Relaxed structures: R-3m Bi(0001) on Fd-3m MgAl2O4(111)

7 cells of Bi(0001) on 4 of MgAl2O4(111), with [5-4-10] along [10-1]; the film is strained by −4.7% and −4.7% in the plane and +7.7% along its normal. The learned potential PET-MAD placed the film on the substrate, for up to three pairs of terminations. DFT then relaxed up to 6 Å on each side of the interface, with the rest of the substrate held and the rest of the film rigid, and the same atoms of each slab alone.

The interface (Al64Bi42Mg32O128), relaxed in r2SCAN+rVV10:
266
Lattice="-11.401 0 0 5.7005 -9.8735 0 0 0 44.8" pbc="T T F"
Al -0.012 -6.591 7.041
Al -2.863 -1.655 7.041
Mg -2.949 -8.285 7.42
Mg -5.799 -3.348 7.42
Mg 2.952 -8.167 7.494
Mg 0.102 -3.23 7.494
O 1.294 -7.36 7.829
O -1.327 -7.348 7.841
O -0.029 -5.072 7.823
O -4.177 -2.411 7.841
O -1.556 -2.423 7.829
O -2.879 -0.136 7.823
O -4.331 -7.351 8.121
O -5.681 -5.011 8.124
O 2.835 -4.948 8.149
O -7.181 -2.414 8.121
O -8.531 -0.074 8.124
O -0.016 -0.011 8.149
O 0.012 -9.866 8.157
O -7.015 -7.343 8.166
O -2.838 -4.929 8.157
O -9.865 -2.406 8.166
Al -5.659 -8.197 9.021
Al -4.318 -5.785 8.99
Al -7.076 -5.74 9.02
Al -8.509 -3.261 9.021
Al -9.927 -0.804 9.02
Al -7.168 -0.848 8.99
Al -0.02 -8.324 9.129
Al -1.519 -5.727 9.127
Al -2.87 -3.387 9.129
Al -4.369 -0.79 9.127
Al 1.537 -5.695 9.154
Al -1.313 -0.758 9.154
O 0.002 -6.58 9.916
O -2.849 -1.643 9.916
O -5.673 -6.567 10.099
O -8.523 -1.63 10.099
O -4.466 -9.161 10.248
O 1.319 -9.112 10.199
O -7.317 -4.224 10.248
O -1.532 -4.175 10.199
O 4.393 -9.172 10.255
O -1.238 -9.094 10.262
O -2.797 -6.398 10.26
O 2.805 -6.421 10.255
O -4.088 -4.157 10.262
O 1.542 -4.235 10.255
O -5.647 -1.461 10.26
O -0.045 -1.484 10.255
Mg -2.892 -8.253 10.829
Mg -5.743 -3.316 10.829
Mg 2.892 -8.205 10.878
Mg 0.042 -3.268 10.878
Al -5.692 -9.868 11.431
Al -8.542 -4.932 11.431
Al -2.869 -4.947 11.451
Al -5.72 -0.011 11.451
Mg 0.002 -6.582 11.944
Mg -2.849 -1.645 11.944
Mg -5.702 -6.584 11.992
Mg -8.552 -1.647 11.992
O -5.7 -8.405 12.673
O 0 -8.405 12.673
O -7.279 -5.671 12.673
O -4.122 -5.671 12.673
O -1.578 -5.671 12.673
O 1.578 -5.671 12.673
O -8.551 -3.468 12.673
O -2.85 -3.468 12.673
O -10.129 -0.734 12.673
O -6.972 -0.734 12.673
O -4.429 -0.734 12.673
O -1.272 -0.734 12.673
O -2.85 -8.228 12.798
O 2.85 -8.228 12.798
O -5.701 -3.291 12.798
O 0 -3.291 12.798
Al -4.275 -9.051 13.774
Al -1.425 -9.051 13.774
Al 1.425 -9.051 13.774
Al 4.275 -9.051 13.774
Al -2.85 -6.582 13.774
Al 2.85 -6.582 13.774
Al -7.126 -4.114 13.774
Al -4.275 -4.114 13.774
Al -1.425 -4.114 13.774
Al 1.425 -4.114 13.774
Al -5.7 -1.646 13.774
Al 0 -1.646 13.774
O -2.85 -4.937 14.75
O 2.85 -4.937 14.75
O -5.7 0 14.75
O 0 0 14.75
O -2.85 -9.697 14.875
O 2.85 -9.697 14.875
O -4.122 -7.494 14.875
O -1.578 -7.494 14.875
O 1.578 -7.494 14.875
O 4.122 -7.494 14.875
O -5.7 -4.76 14.875
O 0 -4.76 14.875
O -6.972 -2.557 14.875
O -4.429 -2.557 14.875
O -1.272 -2.557 14.875
O 1.272 -2.557 14.875
Mg -5.7 -6.582 15.519
Mg 0 -6.582 15.519
Mg -8.551 -1.646 15.519
Mg -2.85 -1.646 15.519
Al -2.85 -8.228 16.101
Al 2.85 -8.228 16.101
Al -5.701 -3.291 16.101
Al 0 -3.291 16.101
Mg -2.85 -4.937 16.683
Mg 2.85 -4.937 16.683
Mg -5.7 0 16.683
Mg 0 0 16.683
O -4.122 -8.962 17.327
O -1.578 -8.962 17.327
O 1.578 -8.962 17.327
O 4.122 -8.962 17.327
O -2.85 -6.759 17.327
O 2.85 -6.759 17.327
O -6.972 -4.026 17.327
O -4.429 -4.026 17.327
O -1.272 -4.026 17.327
O 1.272 -4.026 17.327
O -5.7 -1.823 17.327
O 0 -1.823 17.327
O -5.7 -6.582 17.452
O 0 -6.582 17.452
O -8.551 -1.646 17.452
O -2.85 -1.646 17.452
Al -4.275 -7.405 18.428
Al -1.425 -7.405 18.428
Al 1.425 -7.405 18.428
Al 4.275 -7.405 18.428
Al -5.7 -4.937 18.428
Al 0 -4.937 18.428
Al -7.126 -2.468 18.428
Al -4.275 -2.468 18.428
Al -1.425 -2.468 18.428
Al 1.425 -2.468 18.428
Al -8.551 0 18.428
Al -2.85 0 18.428
O -2.85 -8.228 19.404
O 2.85 -8.228 19.404
O -5.701 -3.291 19.404
O 0 -3.291 19.404
O -5.701 -8.051 19.529
O 0 -8.051 19.529
O -6.972 -5.848 19.529
O -4.429 -5.848 19.529
O -1.272 -5.848 19.529
O 1.272 -5.848 19.529
O -8.551 -3.114 19.529
O -2.85 -3.114 19.529
O -9.823 -0.911 19.529
O -7.279 -0.911 19.529
O -4.122 -0.911 19.529
O -1.578 -0.911 19.529
Mg -8.55 -4.936 20.184
Mg -2.851 -4.937 20.188
Mg -11.399 0.001 20.181
Mg -5.701 -0.001 20.197
Al -5.702 -6.589 20.743
Al 0.002 -6.579 20.733
Al -8.551 -1.651 20.735
Al -2.85 -1.64 20.734
Mg -2.86 -8.231 21.319
Mg 2.859 -8.224 21.318
Mg -5.704 -3.303 21.319
Mg 0.002 -3.284 21.322
O -6.967 -7.323 21.97
O -4.418 -7.32 21.994
O -1.285 -7.319 21.982
O 1.271 -7.33 21.976
O -5.702 -5.111 21.984
O 0.002 -5.107 21.978
O -9.818 -2.389 21.968
O -7.265 -2.388 21.984
O -4.139 -2.382 21.983
O -1.581 -2.377 21.97
O -8.54 -0.174 21.971
O -2.865 -0.167 21.978
O -8.55 -4.935 22.147
O -11.381 -0.004 22.136
O -2.854 -4.936 22.163
O -5.703 -0.005 22.183
Al -5.704 -8.212 23.118
Al -0.008 -8.175 23.08
Al -7.101 -5.792 23.094
Al -4.325 -5.785 23.093
Al -1.386 -5.771 23.082
Al 1.41 -5.778 23.094
Al -8.554 -3.264 23.099
Al -2.852 -3.237 23.074
Al -7.18 -0.858 23.084
Al -4.236 -0.852 23.094
Al -9.944 -0.843 23.082
Al -1.444 -0.825 23.095
O -8.552 -1.651 24.048
O 4.404 -9.139 24.146
O -5.704 -6.588 24.065
O 0.002 -6.578 24.053
O 2.851 -6.475 24.145
O -2.851 -1.642 24.053
O 0.008 -1.538 24.143
O -4.368 -9.132 24.195
O -1.304 -9.113 24.228
O -2.838 -6.398 24.249
O -7.247 -4.197 24.2
O -4.151 -4.189 24.219
O -1.566 -4.178 24.209
O 1.549 -4.192 24.194
O 1.259 -9.134 24.263
O -5.709 -1.485 24.271
Mg 2.868 -8.261 24.787
Mg -2.85 -8.209 24.895
Mg -5.714 -3.3 24.922
Mg 0.005 -3.293 24.875
Al -0.044 -9.857 25.244
Al -2.853 -4.887 25.263
Bi -8.533 -4.949 25.834
Bi -11.305 -0.136 25.858
Bi -0.428 -5.581 27.151
Bi -3.383 -2.895 27.408
Bi -4.122 -6.601 27.504
Bi 3.282 -8.317 27.716
Bi 1.049 -2.79 27.806
Bi -6.146 -0.157 27.946
Bi -6.543 -3.346 28.016
Bi -3.415 -9.48 28.274
Bi -1.339 -1.039 29.017
Bi 0.751 -7.528 29.149
Bi -6.594 -6.192 29.176
Bi -2.407 -4.973 29.349
Bi -5.634 -8.749 31.6
Bi -8.084 -1.678 31.621
Bi -3.98 -0.284 31.607
Bi -1.572 -7.357 31.664
Bi 2.501 -5.901 31.652
Bi -4.828 -4.495 31.652
Bi -0.745 -3.068 31.653
Bi -0.75 -9.675 33.347
Bi 3.322 -8.265 33.347
Bi -4.007 -6.854 33.347
Bi 0.065 -5.444 33.347
Bi -7.264 -4.033 33.347
Bi -3.193 -2.623 33.347
Bi -10.522 -1.212 33.347
Bi -3.194 -9.197 36.074
Bi 0.877 -7.786 36.074
Bi -6.452 -6.376 36.074
Bi -2.38 -4.965 36.074
Bi 1.692 -3.555 36.074
Bi -5.637 -2.144 36.074
Bi -1.566 -0.734 36.074
Bi -5.638 -8.727 37.787
Bi -1.566 -7.316 37.787
Bi 2.506 -5.906 37.787
Bi -4.823 -4.495 37.787
Bi -0.751 -3.085 37.787
Bi -8.081 -1.674 37.787
Bi -4.009 -0.264 37.787

The strained slab of R-3m Bi(0001) alone (Bi42), relaxed in r2SCAN+rVV10:
42
Lattice="-11.401 0 0 5.7005 -9.8735 0 0 0 24" pbc="T T F"
Bi -0.728 -9.701 6.72
Bi 3.343 -8.291 6.721
Bi -3.986 -6.881 6.721
Bi 0.086 -5.47 6.721
Bi -7.243 -4.059 6.72
Bi -3.172 -2.65 6.721
Bi -10.501 -1.238 6.721
Bi -3.172 -9.231 8.422
Bi 0.898 -7.821 8.422
Bi -6.43 -6.41 8.422
Bi -2.358 -5 8.422
Bi 1.714 -3.589 8.422
Bi -5.617 -2.179 8.422
Bi -1.544 -0.768 8.422
Bi -5.614 -8.772 11.145
Bi -1.543 -7.362 11.145
Bi 2.529 -5.951 11.146
Bi -4.8 -4.54 11.146
Bi -0.729 -3.13 11.146
Bi -8.058 -1.72 11.146
Bi -3.986 -0.309 11.146
Bi -0.727 -9.711 12.844
Bi 3.345 -8.301 12.844
Bi -3.984 -6.89 12.844
Bi 0.088 -5.479 12.844
Bi -7.242 -4.069 12.844
Bi -3.17 -2.659 12.844
Bi -10.499 -1.248 12.844
Bi -3.171 -9.233 15.571
Bi 0.9 -7.822 15.571
Bi -6.429 -6.412 15.571
Bi -2.357 -5.001 15.571
Bi 1.715 -3.591 15.571
Bi -5.614 -2.18 15.571
Bi -1.543 -0.77 15.571
Bi -5.615 -8.763 17.284
Bi -1.543 -7.352 17.284
Bi 2.529 -5.942 17.284
Bi -4.8 -4.531 17.284
Bi -0.728 -3.121 17.284
Bi -8.058 -1.71 17.284
Bi -3.986 -0.3 17.284
